Relaxed structures from a DFT study of Al2Me6 adsorbed on bare Cu(111)

They can include metastable forms and reference structures, such as a clean host or a free molecule. Learned potentials proposed many of the starting structures, and made any amorphous part.

A slab (Al2C6Cu64H18), relaxed in r2SCAN+rVV10 with the first 32 atoms held:
90
Lattice="10.07 0 0 -5.035 8.7209 0 0 0 30" pbc="T T F"
Cu 0 1.454 5
Cu 2.518 1.454 5
Cu 5.035 1.454 5
Cu 7.553 1.454 5
Cu -1.259 3.634 5
Cu 1.259 3.634 5
Cu 3.776 3.634 5
Cu 6.294 3.634 5
Cu -2.518 5.814 5
Cu 0 5.814 5
Cu 2.518 5.814 5
Cu 5.035 5.814 5
Cu -3.776 7.994 5
Cu -1.259 7.994 5
Cu 1.259 7.994 5
Cu 3.776 7.994 5
Cu 1.259 0.727 7.056
Cu 3.776 0.727 7.056
Cu 6.294 0.727 7.056
Cu 8.811 0.727 7.056
Cu 0 2.907 7.056
Cu 2.518 2.907 7.056
Cu 5.035 2.907 7.056
Cu 7.553 2.907 7.056
Cu -1.259 5.087 7.056
Cu 1.259 5.087 7.056
Cu 3.776 5.087 7.056
Cu 6.294 5.087 7.056
Cu -2.518 7.267 7.056
Cu 0 7.267 7.056
Cu 2.518 7.267 7.056
Cu 5.035 7.267 7.056
Cu 2.479 0.024 9.103
Cu 4.998 0.022 9.096
Cu 7.516 0.023 9.096
Cu 10.033 0.021 9.097
Cu 1.223 2.197 9.099
Cu 3.736 2.198 9.1
Cu 6.257 2.202 9.097
Cu 8.773 2.201 9.095
Cu -0.041 4.387 9.099
Cu 2.481 4.383 9.089
Cu 5.002 4.384 9.092
Cu 7.514 4.383 9.097
Cu -1.294 6.561 9.104
Cu 1.216 6.562 9.101
Cu 3.742 6.565 9.093
Cu 6.257 6.563 9.094
Cu -0.055 1.478 11.122
Cu 4.994 1.482 11.126
Cu 7.504 1.481 11.135
Cu -1.312 3.656 11.121
Cu 1.215 3.663 11.102
Cu 3.735 3.665 11.106
Cu 6.246 3.661 11.131
Cu -2.57 5.84 11.127
Cu 2.477 5.845 11.108
Cu 4.99 5.843 11.128
Cu -3.827 8.018 11.125
Cu -1.304 8.024 11.124
Cu 1.215 8.027 11.125
Cu 3.728 8.021 11.13
Cu 2.471 1.479 11.151
Cu -0.048 5.843 11.154
H 2.974 1.638 13.484
H 0.314 6.269 13.473
H 1.347 2.335 13.606
H 0.087 4.516 13.618
H 3.9 4.29 13.801
H 3.063 5.754 13.805
C 2.174 1.914 14.192
C 0.143 5.45 14.191
C 3.442 4.997 14.512
H 1.814 0.979 14.632
H -0.846 5.621 14.627
H 4.262 5.465 15.062
Al 2.904 3.193 15.492
Al 1.613 5.437 15.494
H 5.309 2.498 15.991
H 2.23 7.863 16.002
C 4.438 2.741 16.608
C 1.995 6.987 16.614
H 1.173 2.716 16.848
C 1.36 3.799 16.83
H 0.331 4.184 16.848
H 4.245 1.865 17.234
H 1.141 7.262 17.239
H 4.733 3.557 17.274
H 2.846 6.825 17.283
H 1.816 4.06 17.787

A slab (Al2C6Cu64H18), relaxed in r2SCAN+rVV10 with the first 32 atoms held:
90
Lattice="10.07 0 0 -5.035 8.7209 0 0 0 30" pbc="T T F"
Cu 0 1.454 5
Cu 2.518 1.454 5
Cu 5.035 1.454 5
Cu 7.553 1.454 5
Cu -1.259 3.634 5
Cu 1.259 3.634 5
Cu 3.776 3.634 5
Cu 6.294 3.634 5
Cu -2.518 5.814 5
Cu 0 5.814 5
Cu 2.518 5.814 5
Cu 5.035 5.814 5
Cu -3.776 7.994 5
Cu -1.259 7.994 5
Cu 1.259 7.994 5
Cu 3.776 7.994 5
Cu 1.259 0.727 7.056
Cu 3.776 0.727 7.056
Cu 6.294 0.727 7.056
Cu 8.811 0.727 7.056
Cu 0 2.907 7.056
Cu 2.518 2.907 7.056
Cu 5.035 2.907 7.056
Cu 7.553 2.907 7.056
Cu -1.259 5.087 7.056
Cu 1.259 5.087 7.056
Cu 3.776 5.087 7.056
Cu 6.294 5.087 7.056
Cu -2.518 7.267 7.056
Cu 0 7.267 7.056
Cu 2.518 7.267 7.056
Cu 5.035 7.267 7.056
Cu 2.478 0.023 9.095
Cu 4.999 0.028 9.098
Cu 7.519 0.023 9.091
Cu 10.032 0.023 9.095
Cu 1.22 2.202 9.095
Cu 3.742 2.201 9.107
Cu 6.254 2.2 9.104
Cu 8.775 2.202 9.093
Cu -0.037 4.378 9.092
Cu 2.48 4.381 9.096
Cu 4.997 4.382 9.098
Cu 7.516 4.385 9.104
Cu -1.3 6.559 9.097
Cu 1.224 6.56 9.086
Cu 3.74 6.563 9.096
Cu 6.258 6.561 9.107
Cu -0.048 1.482 11.134
Cu 2.462 1.483 11.124
Cu 7.514 1.479 11.123
Cu -1.301 3.657 11.126
Cu 1.211 3.661 11.129
Cu 3.726 3.666 11.13
Cu 6.246 3.662 11.123
Cu -0.04 5.837 11.107
Cu 2.472 5.84 11.128
Cu 4.981 5.841 11.13
Cu -3.829 8.029 11.124
Cu -1.306 8.022 11.101
Cu 1.22 8.016 11.105
Cu 3.729 8.022 11.129
Cu 4.989 1.482 11.158
Cu -2.565 5.841 11.155
H 5.647 1.306 13.453
H -2.251 5.53 13.474
H 3.984 0.704 13.61
H -2.408 7.293 13.604
H 0.508 5.919 13.803
H 1.423 7.334 13.798
C 4.845 1.081 14.176
C -2.392 6.362 14.185
C 0.922 6.657 14.51
H 4.547 2.038 14.618
H -3.389 6.234 14.618
H 1.713 6.147 15.067
Al -0.926 6.316 15.492
Al 0.478 8.492 15.477
H 7.958 0.315 15.97
H -0.445 3.863 16.016
C 7.072 0.144 16.59
C -0.629 4.756 16.623
H 3.813 0.345 16.828
H -2.145 7.648 16.837
C -1.095 7.975 16.817
H 6.938 1.044 17.197
H -1.499 4.534 17.248
H 0.228 4.872 17.293
H 2.276 8.046 17.273
H -0.656 7.694 17.777

A slab (Al2C6Cu64H18), relaxed in r2SCAN+rVV10 with the first 32 atoms held:
90
Lattice="10.07 0 0 -5.035 8.7209 0 0 0 30" pbc="T T F"
Cu 0 1.454 5
Cu 2.518 1.454 5
Cu 5.035 1.454 5
Cu 7.553 1.454 5
Cu -1.259 3.634 5
Cu 1.259 3.634 5
Cu 3.776 3.634 5
Cu 6.294 3.634 5
Cu -2.518 5.814 5
Cu 0 5.814 5
Cu 2.518 5.814 5
Cu 5.035 5.814 5
Cu -3.776 7.994 5
Cu -1.259 7.994 5
Cu 1.259 7.994 5
Cu 3.776 7.994 5
Cu 1.259 0.727 7.056
Cu 3.776 0.727 7.056
Cu 6.294 0.727 7.056
Cu 8.811 0.727 7.056
Cu 0 2.907 7.056
Cu 2.518 2.907 7.056
Cu 5.035 2.907 7.056
Cu 7.553 2.907 7.056
Cu -1.259 5.087 7.056
Cu 1.259 5.087 7.056
Cu 3.776 5.087 7.056
Cu 6.294 5.087 7.056
Cu -2.518 7.267 7.056
Cu 0 7.267 7.056
Cu 2.518 7.267 7.056
Cu 5.035 7.267 7.056
Cu 2.478 0.023 9.094
Cu 4.995 0.023 9.091
Cu 7.518 0.029 9.101
Cu 10.035 0.022 9.093
Cu 1.222 2.201 9.091
Cu 3.737 2.203 9.093
Cu 6.26 2.201 9.108
Cu 8.77 2.199 9.106
Cu -0.037 4.387 9.105
Cu 2.481 4.38 9.093
Cu 4.996 4.382 9.095
Cu 7.514 4.383 9.098
Cu -1.293 6.56 9.108
Cu 1.217 6.557 9.1
Cu 3.741 6.561 9.088
Cu 6.256 6.564 9.095
Cu -0.038 1.478 11.12
Cu 2.469 1.482 11.134
Cu 4.974 1.481 11.12
Cu -1.308 3.664 11.118
Cu 1.218 3.654 11.12
Cu 3.729 3.661 11.129
Cu 6.241 3.671 11.125
Cu -2.574 5.843 11.127
Cu 2.481 5.839 11.112
Cu 4.988 5.841 11.133
Cu -3.823 8.022 11.129
Cu -1.312 8.032 11.122
Cu 1.209 8.023 11.099
Cu 3.737 8.015 11.114
Cu 7.505 1.483 11.164
Cu -0.048 5.841 11.165
H 6.854 1.076 13.244
H 0.029 6.588 13.277
H 8.489 1.586 13.742
H 0.569 4.958 13.749
H 2.872 7.157 13.675
C 7.451 1.482 14.082
C 0.067 5.864 14.11
H 7.071 2.485 14.295
H -0.966 5.594 14.351
C 2.972 7.106 14.767
H 4.744 0.152 14.856
H 3.145 6.048 15.013
H 3.954 7.537 15.009
Al 7.324 0.224 15.579
Al 1.06 6.677 15.59
C 0.198 8.611 15.798
H 5.306 0.814 16.389
H -0.534 8.046 16.392
H 9.252 0.731 17.18
H 1.719 4.802 17.199
C 8.172 0.595 17.297
C 1.234 5.777 17.314
H 7.792 1.519 17.744
H 0.257 5.583 17.769
H 1.82 6.339 18.044
H 2.994 8.523 18.035

The free adsorbate (Al2C6H18), relaxed in r2SCAN+rVV10:
26
Al2C6H18
Al 1.102 0.675 -0.003
C 2.637 0.304 1.145
H 2.472 -0.55 1.808
H 3.535 0.084 0.559
H 2.884 1.16 1.78
C 1.094 2.138 -1.3
H 1.227 3.11 -0.815
H 0.167 2.196 -1.877
H 1.91 2.041 -2.023
C -0.542 0.889 1.334
H -1.628 1.047 1.351
H -0.269 0.441 2.291
H -0.182 1.927 1.352
Al -1.109 -0.665 -0.006
C -2.4 0.024 -1.303
H -2.027 0.886 -1.864
H -3.329 0.34 -0.819
H -2.68 -0.735 -2.04
C -1.491 -2.201 1.136
H -1.703 -3.098 0.547
H -0.66 -2.447 1.804
H -2.369 -2.03 1.767
C 0.708 -1.167 -0.996
H 1.455 -0.762 -1.692
H 0.006 -1.637 -1.698
H 1.192 -1.972 -0.441

A slab (Al2C6Cu64H18), relaxed in rev-vdW-DF2 with the first 32 atoms held:
90
Lattice="10.204 0 0 -5.102 8.8369 0 0 0 30.399" pbc="T T F"
Cu 0 1.473 5.066
Cu 2.551 1.473 5.066
Cu 5.102 1.473 5.066
Cu 7.653 1.473 5.066
Cu -1.276 3.682 5.066
Cu 1.276 3.682 5.066
Cu 3.826 3.682 5.066
Cu 6.378 3.682 5.066
Cu -2.551 5.891 5.066
Cu 0 5.891 5.066
Cu 2.551 5.891 5.066
Cu 5.102 5.891 5.066
Cu -3.826 8.1 5.066
Cu -1.276 8.1 5.066
Cu 1.276 8.1 5.066
Cu 3.826 8.1 5.066
Cu 1.276 0.737 7.15
Cu 3.826 0.737 7.15
Cu 6.378 0.737 7.15
Cu 8.928 0.737 7.15
Cu 0 2.946 7.15
Cu 2.551 2.946 7.15
Cu 5.102 2.946 7.15
Cu 7.653 2.946 7.15
Cu -1.276 5.155 7.15
Cu 1.276 5.155 7.15
Cu 3.826 5.155 7.15
Cu 6.378 5.155 7.15
Cu -2.551 7.364 7.15
Cu 0 7.364 7.15
Cu 2.552 7.364 7.15
Cu 5.102 7.364 7.15
Cu 2.515 0.022 9.218
Cu 5.069 0.017 9.208
Cu 7.62 0.018 9.211
Cu 10.17 0.02 9.216
Cu 1.242 2.229 9.222
Cu 3.788 2.229 9.216
Cu 6.346 2.233 9.213
Cu 8.897 2.231 9.212
Cu -0.033 4.438 9.214
Cu 2.516 4.439 9.215
Cu 5.07 4.438 9.22
Cu 7.618 4.438 9.221
Cu -1.309 6.644 9.212
Cu 1.242 6.645 9.215
Cu 3.792 6.647 9.217
Cu 6.343 6.646 9.217
Cu 5.062 1.496 11.249
Cu -0.044 1.496 11.279
Cu 2.509 1.496 11.29
Cu 7.617 1.494 11.262
Cu -1.312 3.705 11.274
Cu 1.233 3.709 11.279
Cu 3.783 3.709 11.27
Cu 6.337 3.706 11.288
Cu -2.59 5.918 11.278
Cu -0.041 5.915 11.279
Cu 2.51 5.915 11.28
Cu 5.06 5.918 11.28
Cu -3.871 8.122 11.275
Cu -1.315 8.118 11.262
Cu 1.236 8.123 11.267
Cu 3.785 8.124 11.28
H 2.548 0.663 13.761
H 7.218 3.258 13.829
H 6.683 0.406 13.926
H 0.092 8.418 13.916
H 3.289 2.259 14.045
H 5.456 3.42 14.028
C 2.873 1.37 14.55
C 6.407 3.32 14.58
C 0.841 8.813 14.634
H 1.959 1.69 15.079
H 6.563 4.262 15.133
H 1.32 7.943 15.108
Al 4.175 0.476 15.73
Al 6.454 1.732 15.745
H 8.901 1.019 16.044
H -1.637 6.862 16.003
C 8.068 1.223 16.738
C -1.376 7.671 16.706
C 4.882 1.868 17.203
H 3.798 2.075 17.295
H 5.296 2.889 17.312
H -0.547 7.305 17.332
H 7.926 0.319 17.351
H 8.405 2.028 17.411
H -2.248 7.814 17.365
H 5.179 1.302 18.098

A slab (Al2C6Cu64H18), relaxed in vdW-DF2 with the first 32 atoms held:
90
Lattice="10.6168 0 0 -5.3084 9.1944 0 0 0 31.629" pbc="T T F"
Cu 0 1.533 5.271
Cu 2.655 1.533 5.271
Cu 5.308 1.533 5.271
Cu 7.963 1.533 5.271
Cu -1.327 3.831 5.271
Cu 1.327 3.831 5.271
Cu 3.981 3.831 5.271
Cu 6.636 3.831 5.271
Cu -2.655 6.13 5.271
Cu 0 6.13 5.271
Cu 2.655 6.13 5.271
Cu 5.308 6.13 5.271
Cu -3.981 8.428 5.271
Cu -1.327 8.428 5.271
Cu 1.327 8.428 5.271
Cu 3.981 8.428 5.271
Cu 1.327 0.766 7.439
Cu 3.981 0.766 7.439
Cu 6.636 0.766 7.439
Cu 9.289 0.766 7.439
Cu 0 3.065 7.439
Cu 2.655 3.065 7.439
Cu 5.308 3.065 7.439
Cu 7.963 3.065 7.439
Cu -1.327 5.363 7.439
Cu 1.327 5.363 7.439
Cu 3.981 5.363 7.439
Cu 6.636 5.363 7.439
Cu -2.655 7.662 7.439
Cu 0 7.662 7.439
Cu 2.655 7.662 7.439
Cu 5.308 7.662 7.439
Cu 2.629 0.013 9.588
Cu 5.285 0.01 9.581
Cu 7.94 0.013 9.586
Cu 10.593 0.013 9.59
Cu 1.302 2.313 9.591
Cu 3.954 2.314 9.583
Cu 6.615 2.314 9.581
Cu 9.268 2.313 9.585
Cu -0.024 4.612 9.588
Cu 2.629 4.612 9.588
Cu 5.286 4.613 9.587
Cu 7.941 4.613 9.589
Cu -1.35 6.908 9.586
Cu 1.304 6.907 9.587
Cu 3.957 6.91 9.59
Cu 6.612 6.909 9.59
Cu -0.027 1.546 11.746
Cu 2.628 1.544 11.739
Cu 5.285 1.547 11.711
Cu 7.941 1.547 11.734
Cu -1.349 3.844 11.744
Cu 1.301 3.848 11.743
Cu 3.957 3.847 11.734
Cu 6.614 3.845 11.735
Cu -2.676 6.146 11.744
Cu -0.024 6.144 11.748
Cu 2.63 6.144 11.747
Cu 5.283 6.146 11.744
Cu -4.006 8.442 11.746
Cu -1.351 8.441 11.738
Cu 1.304 8.439 11.734
Cu 3.956 8.443 11.748
H 2.517 1.601 14.524
H 5.231 0.533 14.583
H 6.707 1.367 14.624
H 7.142 4.247 14.61
H 3.2 3.181 14.911
H 5.426 4.454 14.955
C 5.976 0.903 15.302
C 2.839 2.245 15.353
C 6.403 4.284 15.421
H 6.461 0.024 15.736
H 1.936 2.486 15.927
H 6.637 5.176 16.014
Al 4.19 1.325 16.465
Al 6.477 2.636 16.511
H -1.778 8.04 16.653
H 8.941 1.94 16.78
C -1.511 8.817 17.379
C 8.108 2.093 17.476
H 7.98 1.159 18.034
C 4.898 2.683 18.012
H -0.663 8.44 17.958
H 3.819 2.858 18.13
H -2.359 8.911 18.066
H 8.431 2.857 18.191
H 5.294 3.697 18.159
H 5.22 2.088 18.87

A slab (Cu64), relaxed in rev-vdW-DF2 with the first 32 atoms held:
64
Lattice="10.204 0 0 -5.102 8.8369 0 0 0 30.399" pbc="T T F"
Cu 0 1.473 5.066
Cu 2.551 1.473 5.066
Cu 5.102 1.473 5.066
Cu 7.653 1.473 5.066
Cu -1.276 3.682 5.066
Cu 1.276 3.682 5.066
Cu 3.826 3.682 5.066
Cu 6.378 3.682 5.066
Cu -2.551 5.891 5.066
Cu 0 5.891 5.066
Cu 2.551 5.891 5.066
Cu 5.102 5.891 5.066
Cu -3.826 8.1 5.066
Cu -1.276 8.1 5.066
Cu 1.276 8.1 5.066
Cu 3.826 8.1 5.066
Cu 1.276 0.737 7.15
Cu 3.826 0.737 7.15
Cu 6.378 0.737 7.15
Cu 8.928 0.737 7.15
Cu 0 2.946 7.15
Cu 2.551 2.946 7.15
Cu 5.102 2.946 7.15
Cu 7.653 2.946 7.15
Cu -1.276 5.155 7.15
Cu 1.276 5.155 7.15
Cu 3.826 5.155 7.15
Cu 6.378 5.155 7.15
Cu -2.551 7.364 7.15
Cu 0 7.364 7.15
Cu 2.552 7.364 7.15
Cu 5.102 7.364 7.15
Cu 2.522 0.016 9.216
Cu 5.073 0.016 9.216
Cu 7.624 0.016 9.216
Cu 10.175 0.016 9.216
Cu 1.247 2.225 9.216
Cu 3.798 2.225 9.216
Cu 6.349 2.225 9.216
Cu 8.899 2.225 9.216
Cu -0.029 4.435 9.216
Cu 2.522 4.435 9.216
Cu 5.073 4.435 9.216
Cu 7.624 4.435 9.216
Cu -1.305 6.644 9.216
Cu 1.247 6.644 9.216
Cu 3.797 6.644 9.216
Cu 6.348 6.644 9.216
Cu -0.033 1.491 11.276
Cu 2.518 1.491 11.276
Cu 5.069 1.491 11.276
Cu 7.62 1.491 11.276
Cu -1.308 3.7 11.276
Cu 1.242 3.7 11.276
Cu 3.794 3.7 11.276
Cu 6.345 3.7 11.276
Cu -2.584 5.909 11.276
Cu -0.033 5.909 11.276
Cu 2.518 5.909 11.276
Cu 5.069 5.909 11.276
Cu -3.86 8.119 11.276
Cu -1.309 8.119 11.276
Cu 1.242 8.119 11.276
Cu 3.793 8.119 11.276

A slab (Cu64), relaxed in vdW-DF2 with the first 32 atoms held:
64
Lattice="10.6168 0 0 -5.3084 9.1944 0 0 0 31.629" pbc="T T F"
Cu 0 1.533 5.271
Cu 2.655 1.533 5.271
Cu 5.308 1.533 5.271
Cu 7.963 1.533 5.271
Cu -1.327 3.831 5.271
Cu 1.327 3.831 5.271
Cu 3.981 3.831 5.271
Cu 6.636 3.831 5.271
Cu -2.655 6.13 5.271
Cu 0 6.13 5.271
Cu 2.655 6.13 5.271
Cu 5.308 6.13 5.271
Cu -3.981 8.428 5.271
Cu -1.327 8.428 5.271
Cu 1.327 8.428 5.271
Cu 3.981 8.428 5.271
Cu 1.327 0.766 7.439
Cu 3.981 0.766 7.439
Cu 6.636 0.766 7.439
Cu 9.289 0.766 7.439
Cu 0 3.065 7.439
Cu 2.655 3.065 7.439
Cu 5.308 3.065 7.439
Cu 7.963 3.065 7.439
Cu -1.327 5.363 7.439
Cu 1.327 5.363 7.439
Cu 3.981 5.363 7.439
Cu 6.636 5.363 7.439
Cu -2.655 7.662 7.439
Cu 0 7.662 7.439
Cu 2.655 7.662 7.439
Cu 5.308 7.662 7.439
Cu 2.628 0.015 9.587
Cu 5.282 0.016 9.587
Cu 7.936 0.016 9.587
Cu 10.591 0.015 9.587
Cu 1.3 2.313 9.587
Cu 3.955 2.313 9.587
Cu 6.609 2.315 9.588
Cu 9.262 2.315 9.587
Cu -0.026 4.612 9.588
Cu 2.628 4.612 9.588
Cu 5.282 4.613 9.588
Cu 7.936 4.612 9.588
Cu -1.353 6.91 9.587
Cu 1.301 6.911 9.587
Cu 3.955 6.911 9.587
Cu 6.61 6.91 9.587
Cu -0.029 1.548 11.739
Cu 2.626 1.549 11.739
Cu 5.28 1.549 11.741
Cu 7.934 1.549 11.74
Cu -1.355 3.846 11.741
Cu 1.299 3.846 11.741
Cu 3.954 3.847 11.74
Cu 6.607 3.847 11.741
Cu -2.681 6.146 11.739
Cu -0.028 6.146 11.74
Cu 2.626 6.146 11.739
Cu 5.281 6.147 11.74
Cu -4.009 8.444 11.739
Cu -1.354 8.444 11.739
Cu 1.3 8.444 11.739
Cu 3.953 8.444 11.739

The free adsorbate (Al2C6H18), relaxed in rev-vdW-DF2:
26
Al2C6H18
Al -0.74 0.05 1.067
C -2.341 1.171 1.23
H -2.54 1.754 0.316
H -3.24 0.566 1.432
H -2.252 1.889 2.061
C -0.094 -1.115 2.51
H 0.133 -0.541 3.423
H 0.821 -1.665 2.24
H -0.85 -1.866 2.794
C 0.816 1.413 0.497
H 1.882 1.444 0.202
H 0.349 2.335 0.121
H 0.903 1.517 1.596
Al 0.753 -0.064 -1.056
C 2.27 -1.295 -0.853
H 2.295 -1.786 0.133
H 3.233 -0.775 -0.978
H 2.246 -2.095 -1.611
C 0.417 0.96 -2.696
H 0.276 0.299 -3.565
H -0.481 1.593 -2.619
H 1.263 1.623 -2.939
C -1.079 -1.12 -0.698
H -1.571 -1.787 0.035
H -0.591 -1.863 -1.358
H -1.876 -0.642 -1.285

The free adsorbate (Al2C6H18), relaxed in vdW-DF2:
26
Al2C6H18
Al -0.747 0.048 1.081
C -2.357 1.174 1.246
H -2.553 1.751 0.336
H -3.251 0.574 1.447
H -2.267 1.891 2.068
C -0.089 -1.126 2.522
H 0.146 -0.558 3.429
H 0.817 -1.673 2.244
H -0.839 -1.872 2.808
C 0.826 1.436 0.503
H 1.882 1.476 0.206
H 0.353 2.344 0.122
H 0.907 1.55 1.593
Al 0.764 -0.067 -1.068
C 2.283 -1.305 -0.85
H 2.304 -1.783 0.134
H 3.243 -0.792 -0.977
H 2.259 -2.108 -1.595
C 0.428 0.963 -2.716
H 0.283 0.307 -3.58
H -0.465 1.591 -2.635
H 1.268 1.623 -2.958
C -1.097 -1.135 -0.711
H -1.595 -1.794 0.013
H -0.619 -1.869 -1.374
H -1.884 -0.647 -1.29
